Relaxed structures from a DFT study of Sc in place of Hf at the 180° domain wall on (100) in polar orthorhombic (Pca21) Hf0.5Zr0.5O2

They can include metastable forms and reference structures, such as a clean host or a free molecule. Learned potentials proposed many of the starting structures, and made any amorphous part.

The defect with the wall at one place (Hf31O128ScZr32, charge -1), relaxed in r2SCAN+rVV10:
192
Lattice="5.0629 5.039 0 -5.0629 5.039 0 -0.0854 -0.0874 41.9046" pbc="T T T"
Hf -4.946 4.943 0.152
Hf 0.116 4.943 0.152
O -2.816 5.788 0.585
O 2.247 5.788 0.585
O -1.226 3.431 1.252
O -1.226 8.47 1.252
O 1.29 3.601 1.361
O 1.29 8.64 1.361
O -0.467 0.804 1.918
O -0.467 5.843 1.918
Zr -2.415 4.909 2.438
Zr 2.648 4.909 2.438
Hf 0.071 2.574 2.77
Hf 0.071 7.613 2.77
O -3.1 6.658 3.224
O 1.962 6.658 3.224
O -1.168 3.946 3.85
O 3.895 3.946 3.85
O -3.72 3.933 3.989
O 1.342 3.933 3.989
O -0.594 1.57 4.508
O -0.594 6.609 4.508
Zr -2.455 2.56 5.055
Zr -2.455 7.599 5.055
Hf 0.075 4.899 5.394
Hf 0.075 9.938 5.394
O -3.146 5.875 5.873
O 1.917 5.875 5.873
O -1.185 3.529 6.452
O -1.185 8.568 6.452
O 1.331 3.534 6.615
O 1.331 8.573 6.615
O -0.612 0.862 7.128
O -0.612 5.901 7.128
Zr -2.464 4.907 7.686
Zr 2.599 4.907 7.686
Hf 0.063 2.563 8.02
Hf 0.062 7.602 8.019
O -3.163 6.625 8.502
O 1.9 6.625 8.502
O -1.196 3.93 9.07
O 3.867 3.93 9.07
O -3.743 3.928 9.239
O 1.32 3.928 9.239
O -0.627 1.558 9.747
O -0.627 6.597 9.747
Zr -2.477 2.553 10.315
Zr -2.477 7.592 10.315
Hf 0.052 4.898 10.648
Hf 0.053 9.937 10.647
O -3.175 5.872 11.126
O 1.888 5.873 11.126
O -1.206 3.528 11.692
O -1.206 8.567 11.691
O 1.309 3.53 11.863
O 1.309 8.569 11.863
O -0.638 0.861 12.369
O -0.638 5.9 12.369
Zr -2.487 4.901 12.945
Zr 2.577 4.901 12.944
Hf 0.044 2.557 13.275
Hf 0.043 7.596 13.276
O -3.184 6.622 13.747
O 1.88 6.621 13.749
O -1.215 3.924 14.316
O 3.848 3.925 14.315
O -3.763 3.924 14.485
O 1.3 3.924 14.485
O -0.644 1.552 14.993
O -0.644 6.589 14.993
Zr -2.497 2.55 15.573
Zr -2.496 7.588 15.572
Hf 0.036 4.891 15.903
Hf 0.037 9.935 15.907
O -3.184 5.862 16.367
O 1.873 5.866 16.372
O -1.223 3.523 16.944
O -1.223 8.562 16.936
O 1.288 3.521 17.105
O 1.294 8.56 17.102
O -0.645 0.86 17.625
O -0.648 5.891 17.62
Zr -2.5 4.896 18.198
Zr 2.557 4.891 18.2
Hf 0.028 2.559 18.546
Hf 0.032 7.584 18.529
O -3.189 6.631 18.98
O 1.882 6.618 19.001
O -1.233 3.925 19.579
O 3.835 3.914 19.551
O -3.772 3.92 19.696
O 1.284 3.941 19.723
O -0.634 1.555 20.277
O -0.617 6.612 20.263
Zr -2.52 2.557 20.825
Zr 2.545 2.558 20.819
Hf 0.06 9.909 21.131
Hf 0.022 4.904 21.204
O -3.101 5.804 21.54
O 1.913 5.84 21.655
O -1.261 3.531 22.206
O -1.283 8.622 22.168
O 1.231 3.457 22.311
O 1.27 8.503 22.3
O -0.357 0.722 22.937
O -0.574 5.862 22.938
Zr -2.545 4.927 23.404
Zr 2.603 4.876 23.416
Sc -0.005 7.661 23.717
Hf -0.041 2.543 23.764
O -2.899 6.774 24.119
O 2.748 6.753 24.162
O 1.198 4.132 24.846
O 3.731 3.806 24.926
O -1.309 3.93 24.902
O -3.852 4.138 24.893
O 0.431 6.716 25.514
O 0.197 1.726 25.648
Zr -2.67 2.591 25.978
Zr 2.308 2.587 25.997
Hf 4.912 4.89 26.34
Hf -0.109 4.966 26.311
O 2.97 5.835 26.817
O -2.036 5.886 26.767
O 1.116 3.546 27.436
O 1.12 8.566 27.453
O -1.397 3.567 27.565
O -1.398 8.592 27.579
O 0.525 0.856 28.118
O 0.496 5.898 28.128
Zr -2.67 4.923 28.596
Zr 2.385 4.929 28.611
Hf -0.141 2.589 28.939
Hf -0.134 7.633 28.951
O -1.994 6.652 29.457
O 3.077 6.656 29.461
O 1.118 3.946 30.04
O -3.934 3.958 30.046
O -1.394 3.957 30.195
O 3.668 3.955 30.202
O 0.533 1.591 30.728
O 0.544 6.628 30.731
Zr -2.662 2.576 31.234
Zr 2.395 2.569 31.23
Hf -0.127 4.914 31.571
Hf 4.936 4.915 31.573
O -1.972 5.89 32.094
O 3.091 5.892 32.096
O 1.129 3.551 32.658
O 1.13 8.589 32.661
O -1.387 3.542 32.819
O -1.388 8.58 32.82
O 0.552 0.874 33.35
O 0.549 5.911 33.351
Zr -2.655 4.923 33.861
Zr 2.407 4.923 33.86
Hf -0.123 2.582 34.2
Hf -0.124 7.621 34.199
O -1.966 6.644 34.719
O 3.098 6.644 34.719
O -3.928 3.943 35.281
O 1.135 3.942 35.28
O -1.382 3.956 35.437
O 3.681 3.955 35.437
O 0.551 1.582 35.979
O 0.552 6.62 35.979
Zr -2.652 2.57 36.486
Zr 2.411 2.571 36.486
Hf -0.117 4.909 36.829
Hf -0.117 9.947 36.829
O -1.969 5.878 37.338
O 3.094 5.878 37.338
O 1.14 3.55 37.907
O 1.14 8.589 37.907
O -1.382 3.522 38.035
O -1.382 8.561 38.035
O 0.518 0.843 38.63
O 0.518 5.882 38.63
Zr -2.628 4.908 39.108
Zr 2.435 4.909 39.108
Hf -0.145 2.578 39.446
Hf -0.145 7.617 39.446
O -2.101 6.71 39.921
O 2.962 6.71 39.921
O -3.849 3.858 40.534
O 1.214 3.858 40.534
O -1.305 4.069 40.634
O 3.757 4.069 40.634
O 0.196 1.666 41.27
O 0.196 6.705 41.27
Zr -2.641 2.527 41.73
Zr 2.422 2.527 41.73

The defect with the wall at one place (Hf31O128ScZr32, charge -1), relaxed in r2SCAN+rVV10:
192
Lattice="5.0629 5.039 0 -5.0629 5.039 0 -0.0854 -0.0874 41.9046" pbc="T T T"
Hf -4.947 4.936 0.152
Hf 0.116 4.935 0.152
O -2.815 5.783 0.584
O 2.248 5.783 0.584
O -1.223 3.427 1.251
O -1.223 8.466 1.251
O 1.293 3.596 1.36
O 1.293 8.635 1.36
O -0.464 0.8 1.918
O -0.464 5.839 1.918
Zr -2.412 4.906 2.438
Zr 2.651 4.906 2.438
Hf 0.075 2.57 2.77
Hf 0.075 7.609 2.77
O -3.096 6.655 3.224
O 1.967 6.656 3.223
O -1.162 3.944 3.849
O 3.9 3.944 3.849
O -3.715 3.931 3.988
O 1.348 3.931 3.988
O -0.588 1.568 4.508
O -0.588 6.607 4.508
Zr -2.447 2.56 5.055
Zr -2.448 7.599 5.055
Hf 0.084 4.899 5.394
Hf 0.084 9.938 5.394
O -3.137 5.875 5.873
O 1.926 5.875 5.872
O -1.175 3.53 6.451
O -1.175 8.569 6.451
O 1.341 3.535 6.615
O 1.341 8.574 6.615
O -0.602 0.863 7.127
O -0.602 5.902 7.127
Zr -2.453 4.908 7.686
Zr 2.61 4.908 7.686
Hf 0.074 2.565 8.02
Hf 0.074 7.604 8.019
O -3.151 6.628 8.502
O 1.912 6.628 8.502
O -1.182 3.934 9.069
O 3.88 3.934 9.069
O -3.73 3.931 9.239
O 1.333 3.931 9.239
O -0.614 1.561 9.748
O -0.613 6.6 9.748
Zr -2.462 2.558 10.316
Zr -2.462 7.597 10.316
Hf 0.068 4.903 10.648
Hf 0.068 9.942 10.647
O -3.16 5.878 11.127
O 1.903 5.878 11.127
O -1.189 3.534 11.692
O -1.189 8.573 11.691
O 1.326 3.537 11.864
O 1.326 8.575 11.864
O -0.621 0.869 12.369
O -0.621 5.907 12.369
Zr -2.469 4.908 12.945
Zr 2.594 4.909 12.945
Hf 0.062 2.564 13.276
Hf 0.062 7.602 13.277
O -3.166 6.628 13.749
O 1.897 6.628 13.75
O -1.195 3.933 14.316
O 3.868 3.933 14.314
O -3.743 3.931 14.487
O 1.32 3.93 14.488
O -0.627 1.56 14.992
O -0.627 6.597 14.992
Zr -2.474 2.56 15.575
Zr -2.475 7.598 15.575
Hf 0.056 4.902 15.906
Hf 0.057 9.945 15.905
O -3.168 5.876 16.371
O 1.892 5.878 16.373
O -1.201 3.533 16.944
O -1.2 8.574 16.934
O 1.313 3.536 17.113
O 1.315 8.575 17.107
O -0.629 0.872 17.617
O -0.631 5.907 17.616
Zr -2.479 4.907 18.203
Zr 2.582 4.907 18.203
Hf 0.053 2.563 18.547
Hf 0.054 7.601 18.526
O -3.169 6.631 18.993
O 1.892 6.632 18.995
O 3.862 3.93 19.549
O -1.207 3.938 19.576
O -3.755 3.937 19.721
O 1.312 3.935 19.739
O -0.621 6.604 20.245
O -0.631 1.556 20.253
Zr -2.494 2.562 20.829
Zr -2.474 7.609 20.828
Hf 0.05 4.919 21.185
Hf 0.058 9.929 21.159
O -3.164 5.881 21.617
O 1.898 5.868 21.623
O -1.202 3.509 22.2
O -1.223 8.605 22.161
O 1.319 8.576 22.327
O 1.304 3.523 22.359
O -0.59 0.85 22.907
O -0.636 5.876 22.894
Zr -2.481 4.897 23.417
Zr 2.608 4.887 23.439
Hf 0.056 2.563 23.772
Sc 0.088 7.589 23.765
O -3.145 6.65 24.235
O 1.996 6.643 24.234
O -1.212 3.908 24.833
O 3.842 3.93 24.855
O -3.748 3.963 24.95
O 1.297 3.955 24.948
O -0.513 1.609 25.601
O -0.528 6.641 25.619
Zr -2.505 2.54 26.003
Zr -2.47 7.581 26.009
Hf -4.987 4.858 26.334
Hf 0.074 4.885 26.351
O -2.867 5.729 26.759
O 2.18 5.726 26.76
O 1.213 3.312 27.518
O -1.313 3.644 27.507
O 1.203 8.353 27.516
O -1.311 8.683 27.518
O 0.185 0.707 28.237
O 0.185 5.742 28.254
Zr -2.713 4.886 28.624
Zr 2.35 4.882 28.63
Hf -0.147 2.55 28.948
Hf -0.149 7.59 28.959
O -2.12 6.68 29.399
O 2.94 6.681 29.395
O -3.943 3.96 30.073
O 1.121 3.959 30.076
O -1.398 3.914 30.192
O 3.665 3.913 30.196
O 0.482 1.6 30.752
O 0.483 6.641 30.758
Zr -2.685 2.559 31.232
Zr 2.375 2.557 31.235
Hf -0.144 4.893 31.572
Hf 4.92 4.894 31.573
O -2.007 5.861 32.071
O 3.056 5.862 32.071
O 1.116 3.529 32.669
O 1.117 8.569 32.669
O -1.4 3.526 32.817
O -1.401 8.565 32.819
O 0.527 0.852 33.354
O 0.527 5.889 33.355
Zr -2.67 4.907 33.858
Zr 2.392 4.907 33.858
Hf -0.135 2.568 34.2
Hf -0.135 7.607 34.199
O -1.983 6.632 34.711
O 3.08 6.632 34.711
O -3.938 3.93 35.282
O 1.125 3.93 35.283
O -1.391 3.942 35.435
O 3.672 3.942 35.435
O 0.539 1.571 35.979
O 0.539 6.61 35.979
Zr -2.661 2.558 36.484
Zr 2.402 2.558 36.484
Hf -0.125 4.896 36.828
Hf -0.125 9.934 36.828
O -1.977 5.866 37.334
O 3.086 5.866 37.334
O 1.134 3.539 37.907
O 1.134 8.578 37.907
O -1.388 3.511 38.033
O -1.388 8.55 38.033
O 0.512 0.832 38.628
O 0.512 5.871 38.628
Zr -2.633 4.899 39.107
Zr 2.43 4.899 39.107
Hf -0.149 2.568 39.445
Hf -0.149 7.607 39.445
O -2.105 6.701 39.918
O 2.958 6.701 39.919
O -3.851 3.85 40.534
O 1.212 3.85 40.534
O -1.307 4.061 40.633
O 3.756 4.061 40.633
O 0.192 1.658 41.269
O 0.193 6.697 41.269
Zr -2.639 2.521 41.729
Zr 2.424 2.521 41.729

The defect with the wall at one place (Hf31O128ScZr32, charge -1), relaxed in r2SCAN+rVV10:
192
Lattice="5.0629 5.039 0 -5.0629 5.039 0 -0.0854 -0.0874 41.9046" pbc="T T T"
Hf -4.952 4.936 0.152
Hf 0.111 4.936 0.152
O -2.821 5.785 0.584
O 2.242 5.785 0.584
O -1.228 3.429 1.252
O -1.228 8.468 1.252
O 1.289 3.597 1.361
O 1.289 8.636 1.36
O -0.469 0.801 1.919
O -0.469 5.84 1.919
Zr -2.417 4.908 2.438
Zr 2.646 4.908 2.438
Hf 0.071 2.572 2.77
Hf 0.071 7.611 2.77
O -3.1 6.657 3.224
O 1.964 6.658 3.224
O -1.167 3.946 3.849
O 3.896 3.946 3.85
O -3.719 3.933 3.988
O 1.344 3.933 3.988
O -0.592 1.571 4.509
O -0.592 6.61 4.509
Zr -2.451 2.563 5.055
Zr -2.451 7.602 5.055
Hf 0.08 4.902 5.394
Hf 0.08 9.941 5.394
O -3.14 5.878 5.873
O 1.923 5.878 5.872
O -1.179 3.533 6.451
O -1.179 8.572 6.451
O 1.338 3.538 6.615
O 1.338 8.577 6.614
O -0.604 0.866 7.128
O -0.604 5.905 7.128
Zr -2.456 4.912 7.685
Zr 2.607 4.912 7.685
Hf 0.072 2.568 8.019
Hf 0.072 7.607 8.019
O -3.151 6.632 8.502
O 1.911 6.632 8.502
O -1.184 3.938 9.069
O 3.879 3.938 9.069
O -3.731 3.936 9.238
O 1.332 3.936 9.239
O -0.614 1.566 9.748
O -0.614 6.605 9.748
Zr -2.462 2.564 10.315
Zr -2.462 7.603 10.315
Hf 0.069 4.908 10.647
Hf 0.069 9.947 10.647
O -3.158 5.883 11.126
O 1.905 5.883 11.126
O -1.188 3.539 11.691
O -1.188 8.578 11.691
O 1.328 3.542 11.863
O 1.328 8.581 11.863
O -0.619 0.874 12.369
O -0.619 5.913 12.37
Zr -2.467 4.914 12.945
Zr 2.597 4.914 12.944
Hf 0.065 2.57 13.275
Hf 0.065 7.608 13.276
O -3.162 6.635 13.749
O 1.901 6.635 13.75
O -1.191 3.94 14.315
O 3.872 3.94 14.313
O -3.739 3.937 14.487
O 1.324 3.937 14.488
O -0.623 1.567 14.991
O -0.623 6.604 14.992
Zr -2.469 2.568 15.575
Zr -2.47 7.606 15.574
Hf -5 4.914 15.905
Hf 0.062 4.909 15.906
O -3.163 5.885 16.372
O 1.897 5.886 16.373
O -1.194 3.541 16.943
O -1.194 8.582 16.933
O 1.321 3.545 17.115
O 1.322 8.585 17.108
O -0.623 0.881 17.616
O -0.625 5.916 17.615
Zr -2.471 4.916 18.204
Zr 2.59 4.916 18.204
Hf 0.061 2.571 18.546
Hf 0.062 7.609 18.526
O -3.164 6.638 18.995
O 1.897 6.639 18.998
O 3.872 3.94 19.548
O -1.197 3.947 19.574
O -3.745 3.944 19.726
O 1.323 3.942 19.743
O -0.629 1.562 20.248
O -0.618 6.611 20.24
Zr -2.484 2.573 20.832
Zr -2.462 7.619 20.831
Hf -4.997 4.901 21.16
Hf 0.058 4.929 21.183
O -3.165 5.898 21.623
O 1.9 5.885 21.63
O -1.191 3.521 22.197
O -1.212 8.616 22.161
O 1.33 8.591 22.34
O 1.317 3.539 22.37
O -0.598 0.872 22.891
O -0.642 5.899 22.875
Zr -2.47 4.913 23.421
Zr 2.616 4.902 23.442
Hf 0.065 2.571 23.773
Sc 0.095 7.596 23.768
O -3.162 6.639 24.257
O 1.973 6.629 24.266
O -1.19 3.934 24.823
O 3.864 3.961 24.853
O 1.319 3.947 24.98
O -3.724 3.96 24.985
O -0.578 1.593 25.556
O -0.615 6.609 25.56
Zr -2.479 2.564 26.015
Zr -2.447 7.6 26.02
Hf -4.996 4.885 26.356
Hf 0.064 4.907 26.368
O -3.122 5.855 26.872
O 1.931 5.853 26.873
O -1.21 3.561 27.458
O -1.206 8.592 27.473
O 1.311 3.504 27.575
O 1.304 8.542 27.572
O -0.518 0.817 28.22
O -0.512 5.852 28.234
Zr -2.489 4.921 28.636
Zr 2.575 4.919 28.639
Hf 0.08 2.589 28.965
Hf 0.08 7.628 28.975
O -2.864 6.775 29.385
O 2.195 6.776 29.384
O -1.306 3.816 30.134
O 3.757 3.817 30.139
O -3.851 4.147 30.141
O 1.212 4.147 30.143
O 0.19 1.714 30.863
O 0.191 6.754 30.87
Zr -2.705 2.578 31.257
Zr 2.356 2.577 31.257
Hf -0.144 4.909 31.583
Hf 4.919 4.911 31.584
O -2.117 5.818 32.019
O 2.946 5.819 32.02
O 1.124 3.502 32.7
O 1.125 8.541 32.699
O -1.393 3.547 32.816
O -1.393 8.586 32.817
O 0.485 0.823 33.38
O 0.485 5.86 33.381
Zr -2.681 4.903 33.863
Zr 2.381 4.903 33.863
Hf -0.142 2.569 34.203
Hf -0.141 7.607 34.202
O -2.007 6.642 34.692
O 3.056 6.642 34.692
O -3.943 3.933 35.294
O 1.12 3.933 35.294
O -1.397 3.939 35.436
O 3.666 3.939 35.437
O 0.525 1.575 35.986
O 0.525 6.614 35.986
Zr -2.67 2.559 36.485
Zr 2.393 2.559 36.485
Hf -0.13 4.894 36.83
Hf -0.13 9.933 36.83
O -1.988 5.864 37.329
O 3.075 5.864 37.33
O 1.129 3.537 37.911
O 1.129 8.576 37.911
O -1.393 3.511 38.034
O -1.393 8.55 38.034
O 0.503 0.83 38.631
O 0.502 5.869 38.631
Zr -2.639 4.899 39.107
Zr 2.424 4.899 39.107
Hf -0.154 2.568 39.446
Hf -0.154 7.607 39.447
O -2.113 6.702 39.917
O 2.95 6.702 39.917
O -3.856 3.85 40.536
O 1.207 3.85 40.536
O -1.313 4.061 40.633
O 3.75 4.061 40.633
O 0.183 1.659 41.271
O 0.183 6.698 41.271
Zr -2.643 2.522 41.729
Zr 2.42 2.522 41.729
